Relaxed point defects in Nb2SiTe4 (P21/c)

Each is one defect in a periodic cell, named by the atoms that it adds and removes. Nearby atoms may have rearranged, and its site needn't be the most stable one. Unless it was free, the lattice is the bulk crystal's, which may come from another functional.

One interstitial Si atom (Nb32Si17Te64, charge +2), relaxed in r2SCAN+rVV10:
113
Lattice="-3.8742 -7.918 -12.2725 -3.8742 7.918 -12.2725 11.2275 0 -12.093" pbc="T T T"
Si 2.457 -0.014 -33.57
Te 3.838 -0.862 -31.368
Nb 1.808 1.286 -31.168
Nb 1.436 -1.284 -29.907
Te -0.596 0.867 -29.71
Te 3.032 0.87 -28.63
Te 2.942 -3.088 -28.324
Nb 0.904 2.678 -28.126
Si 0.716 -0.002 -27.5
Nb 0.532 -2.671 -26.87
Te 6.041 -4.83 -26.604
Te 6.05 3.1 -26.586
Te -1.6 -0.874 -26.363
Te 5.946 -0.861 -26.274
Te 2.13 3.086 -25.585
Te 2.021 -0.862 -25.272
Nb -0.012 1.288 -25.091
Si -0.188 -3.958 -24.457
Si -0.141 3.961 -24.466
Si 7.278 -3.958 -24.379
Si 7.346 3.957 -24.356
Nb -0.381 -1.299 -23.819
Nb 7.162 -1.286 -23.738
Nb 7.144 6.631 -23.74
Te 5.114 -7.049 -23.559
Te -2.423 0.884 -23.648
Te 5.135 0.86 -23.541
Te -2.512 -3.096 -23.32
Te 5.018 -3.089 -23.223
Te 5.022 4.816 -23.233
Te -6.379 0.849 -22.591
Te 1.202 0.876 -22.546
Te 1.114 -3.091 -22.225
Te 1.105 4.832 -22.216
Nb -0.918 2.688 -22.036
Nb 6.608 -5.254 -21.942
Nb 6.625 2.669 -21.947
Si -1.09 -0.001 -21.37
Si 6.441 0 -21.316
Nb -1.307 -2.668 -20.781
Nb 6.232 -2.689 -20.674
Nb 6.224 5.236 -20.684
Te 4.195 -4.822 -20.493
Te -3.34 3.133 -20.517
Te 4.212 3.083 -20.501
Te -3.439 -0.857 -20.271
Te 4.115 -0.872 -20.187
Te 4.078 7.041 -20.184
Te 0.285 -4.818 -19.496
Te 0.304 3.087 -19.494
Te 7.819 -4.841 -19.397
Te 7.837 3.093 -19.407
Te 0.192 -0.862 -19.179
Te 7.732 -0.878 -19.091
Nb -1.846 1.288 -18.996
Nb 5.71 1.282 -18.907
Si -2.039 -3.953 -18.375
Si 5.499 -3.96 -18.263
Si -1.946 3.984 -18.273
Si 5.515 3.955 -18.273
Nb -2.231 -1.279 -17.732
Nb 5.323 -1.286 -17.642
Te -4.258 0.871 -17.535
Te 3.3 0.868 -17.452
Te -4.362 -3.086 -17.234
Te -4.341 4.827 -17.223
Te 3.187 -3.087 -17.137
Te 3.19 4.821 -17.139
Te -0.634 -7.04 -16.452
Te -0.637 0.864 -16.447
Te 6.923 0.867 -16.362
Te -0.742 -3.086 -16.146
Te 6.814 -3.098 -16.051
Te -0.716 4.842 -16.108
Nb -2.77 -5.244 -15.977
Nb -2.762 2.674 -15.932
Nb 4.795 2.676 -15.858
Si -2.959 0.004 -15.315
Si 4.606 0.006 -15.234
Nb -3.156 -2.663 -14.693
Nb -3.154 5.247 -14.678
Nb 4.404 -2.666 -14.597
Te 2.373 -4.812 -14.4
Te 2.385 3.097 -14.405
Te 2.282 -0.851 -14.099
Te 9.817 -0.863 -14.008
Te -1.565 -4.814 -13.431
Te -1.557 3.098 -13.391
Te 6.007 3.101 -13.315
Te -1.656 -0.86 -13.097
Te -1.66 7.051 -13.085
Te 5.906 -0.862 -13.006
Nb -3.689 -6.635 -12.906
Nb -3.684 1.287 -12.902
Nb 3.881 1.291 -12.814
Nb 3.497 -1.265 -11.559
Te 1.466 0.871 -11.365
Te 1.366 -3.052 -11.024
Si -0.507 -5.093 -10.801
Te -2.47 0.863 -10.362
Te 5.087 0.867 -10.268
Te -2.574 -3.079 -10.043
Te -2.591 4.831 -10.042
Nb 2.957 2.679 -9.767
Si 2.765 0.013 -9.133
Nb 2.57 -2.674 -8.484
Te 0.538 3.098 -8.323
Te 0.446 -0.863 -7.99
Te 4.064 -0.858 -6.904
Nb 2.03 1.292 -6.721
Nb 1.652 -1.273 -5.446
Te -0.392 0.869 -5.277
Si 0.913 0.004 -3.045

One Nb vacancy (Nb31Si16Te64, charge -2, atomic moments summing to 0.8 μB), relaxed in r2SCAN+rVV10:
111
Lattice="-3.8742 -7.918 -12.2725 -3.8742 7.918 -12.2725 11.2275 0 -12.093" pbc="T T T"
Si 2.538 0.057 -33.518
Te 3.899 -0.892 -31.424
Nb 1.484 -1.129 -30.025
Te -0.622 0.811 -29.643
Te 3.037 0.809 -28.529
Te 2.905 -3.013 -28.357
Nb 0.912 2.676 -28.126
Si 0.724 0.038 -27.5
Nb 0.527 -2.631 -26.858
Te 6.059 -4.813 -26.605
Te 6.056 3.086 -26.595
Te -1.612 -0.866 -26.327
Te 5.956 -0.874 -26.274
Te 2.118 3.102 -25.581
Te 2.017 -0.871 -25.233
Nb -0.003 1.278 -25.076
Si -0.187 -3.944 -24.457
Si 7.352 -3.977 -24.357
Si 7.352 3.958 -24.363
Nb -0.392 -1.287 -23.802
Nb 7.164 -1.299 -23.734
Nb 7.159 6.643 -23.736
Te 5.144 -7.063 -23.597
Te -2.416 0.872 -23.624
Te 5.138 0.857 -23.547
Te -2.514 -3.095 -23.31
Te 5.033 -3.119 -23.229
Te 5.04 4.816 -23.242
Te -6.326 0.85 -22.681
Te 1.207 0.87 -22.531
Te 1.114 -3.1 -22.221
Te 1.106 4.83 -22.224
Nb 6.639 -5.288 -21.983
Nb -0.923 2.682 -22.034
Nb 6.63 2.66 -21.951
Si -1.114 0.003 -21.404
Si 6.434 -0.021 -21.318
Nb -1.302 -2.673 -20.769
Nb 6.248 -2.697 -20.71
Nb 6.242 5.239 -20.687
Te -3.34 3.099 -20.584
Te 4.219 3.079 -20.502
Te 4.286 -4.824 -20.428
Te -3.433 -0.864 -20.27
Te 4.115 7.029 -20.256
Te 4.123 -0.88 -20.175
Te 0.295 -4.822 -19.492
Te 0.291 3.101 -19.494
Te 7.742 -4.822 -19.389
Te 7.835 3.081 -19.41
Te 0.189 -0.865 -19.176
Te 7.718 -0.88 -19.086
Nb -1.838 1.288 -18.996
Nb 5.708 1.282 -18.906
Si -2.028 -3.957 -18.363
Si -2.037 3.961 -18.364
Si 5.519 -4.099 -18.278
Si 5.523 4.009 -18.301
Nb -2.225 -1.282 -17.728
Nb 5.314 -1.285 -17.62
Te -4.256 0.867 -17.547
Te 3.297 0.889 -17.458
Te -4.354 -3.09 -17.236
Te -4.356 4.821 -17.23
Te 3.246 4.908 -17.151
Te 3.204 -3.078 -17.117
Te -0.631 -7.056 -16.452
Te -0.632 0.866 -16.451
Te 6.914 0.889 -16.362
Te -0.728 -3.092 -16.142
Te -0.731 4.822 -16.142
Nb -2.759 -5.246 -15.961
Te 6.793 -3.073 -16.034
Nb -2.76 2.67 -15.953
Nb 4.795 2.717 -15.884
Si -2.958 -0.002 -15.316
Si 4.597 0.022 -15.236
Nb -3.143 -2.678 -14.692
Nb -3.143 5.235 -14.689
Nb 4.403 -2.651 -14.599
Te 2.379 -4.815 -14.392
Te 2.389 3.122 -14.426
Te 2.28 -0.84 -14.083
Te 9.832 -0.882 -14.019
Te -1.552 -4.817 -13.421
Te -1.551 3.086 -13.411
Te 6.004 3.119 -13.344
Te -1.655 -0.874 -13.092
Te -1.656 7.04 -13.103
Te 5.886 -0.841 -12.998
Nb -3.676 -6.635 -12.93
Nb -3.678 1.28 -12.907
Nb 3.874 1.304 -12.819
Si 3.681 -3.955 -12.181
Nb 3.484 -1.275 -11.542
Te 1.465 0.879 -11.362
Te 1.357 -3.09 -11.039
Te -2.473 0.854 -10.361
Te 5.085 0.877 -10.274
Te -2.575 4.819 -10.062
Te -2.573 -3.118 -10.044
Nb 2.957 2.68 -9.764
Si 2.766 0.005 -9.135
Nb 2.569 -2.669 -8.502
Te 0.544 3.096 -8.314
Te 0.442 -0.862 -8.003
Te 4.067 -0.861 -6.911
Nb 2.037 1.288 -6.724
Nb 1.649 -1.284 -5.46
Te -0.379 0.867 -5.279
Si 0.921 -0.002 -3.05

One Si vacancy (Nb32Si15Te64, charge -2), relaxed in r2SCAN+rVV10:
111
Lattice="-3.8742 -7.918 -12.2725 -3.8742 7.918 -12.2725 11.2275 0 -12.093" pbc="T T T"
Te 3.828 -0.865 -31.34
Nb 1.813 1.212 -31.121
Nb 1.434 -1.329 -29.866
Te -0.589 0.821 -29.698
Te 3.038 0.824 -28.608
Te 2.938 -3.13 -28.286
Nb 0.915 2.645 -28.128
Si 0.721 -0.027 -27.485
Nb 0.523 -2.698 -26.838
Te 6.057 -4.789 -26.625
Te 6.051 3.126 -26.57
Te -1.6 -0.878 -26.348
Te 5.956 -0.836 -26.278
Te 2.126 3.086 -25.589
Te 2.02 -0.881 -25.253
Nb -0.001 1.272 -25.078
Si -0.192 3.947 -24.456
Si 7.343 4.027 -24.331
Nb -0.391 -1.292 -23.807
Nb 7.182 6.705 -23.792
Nb 7.161 -1.257 -23.735
Te 5.166 -7.056 -23.573
Te -2.416 0.863 -23.635
Te 5.136 0.901 -23.535
Te -2.518 -3.097 -23.314
Te 5.046 -3.072 -23.248
Te 5.043 4.938 -23.144
Te -6.359 0.866 -22.675
Te 1.204 0.863 -22.535
Te 1.105 -3.1 -22.221
Te 1.108 4.816 -22.226
Nb 6.659 -5.267 -22.071
Nb -0.925 2.672 -22.039
Nb 6.621 2.718 -21.935
Si -1.123 0.003 -21.408
Si 6.434 0 -21.32
Nb -1.311 -2.671 -20.775
Nb 6.246 -2.719 -20.705
Te 4.269 -4.934 -20.568
Te -3.342 3.102 -20.594
Nb 6.208 5.266 -20.57
Te 4.218 3.075 -20.475
Te -3.443 -0.851 -20.278
Te 4.121 -0.9 -20.196
Te 4.126 7.052 -20.144
Te 7.824 -4.938 -19.496
Te 0.286 -4.821 -19.504
Te 0.285 3.102 -19.499
Te 7.821 3.072 -19.393
Te 0.18 -0.855 -19.185
Te 7.732 -0.902 -19.105
Nb -1.846 1.301 -18.999
Nb 5.707 1.257 -18.905
Si -2.04 -3.947 -18.373
Si -2.042 3.971 -18.363
Si 5.525 -4.028 -18.309
Si 5.509 3.953 -18.248
Nb -2.232 -1.263 -17.737
Nb 5.324 -1.324 -17.65
Te -4.259 0.887 -17.545
Te 3.302 0.835 -17.448
Te -4.36 -3.067 -17.246
Te 3.203 -3.128 -17.155
Te -4.361 4.835 -17.23
Te 3.18 4.785 -17.107
Te -0.635 -7.039 -16.472
Te -0.638 0.885 -16.452
Te 6.912 0.835 -16.361
Te -0.732 -3.07 -16.158
Te 6.816 -3.127 -16.07
Te -0.741 4.839 -16.14
Nb -2.757 -5.219 -15.982
Nb -2.767 2.692 -15.942
Nb 4.785 2.652 -15.84
Si -2.961 0.025 -15.317
Si 4.601 -0.025 -15.23
Nb -3.144 -2.652 -14.707
Nb -3.149 5.273 -14.692
Nb 4.406 -2.691 -14.606
Te 2.382 -4.837 -14.407
Te 2.373 3.071 -14.39
Te 2.278 -0.884 -14.094
Te 9.831 -0.825 -14.033
Te -1.539 -4.787 -13.442
Te -1.564 3.128 -13.392
Te 6 3.068 -13.299
Te -1.662 -0.835 -13.099
Te -1.645 7.096 -13.124
Nb -3.667 -6.59 -12.953
Te 5.899 -0.886 -13.003
Nb -3.684 1.324 -12.896
Nb 3.872 1.264 -12.81
Si -3.868 -3.954 -12.299
Si 3.68 3.948 -12.174
Nb 3.487 -1.3 -11.548
Te 1.462 0.855 -11.361
Te 1.356 -3.102 -11.047
Te -2.482 0.9 -10.349
Te 5.085 0.851 -10.269
Te -2.579 -3.076 -10.071
Te -2.628 4.933 -9.979
Nb 2.954 2.671 -9.771
Si 2.765 -0.002 -9.139
Nb 2.567 -2.672 -8.508
Te 0.536 3.1 -8.327
Te 0.437 -0.864 -8.014
Te 4.059 -0.862 -6.912
Nb 2.031 1.292 -6.74
Nb 1.642 -1.271 -5.47
Te -0.38 0.881 -5.295
Si 0.918 0.027 -3.063
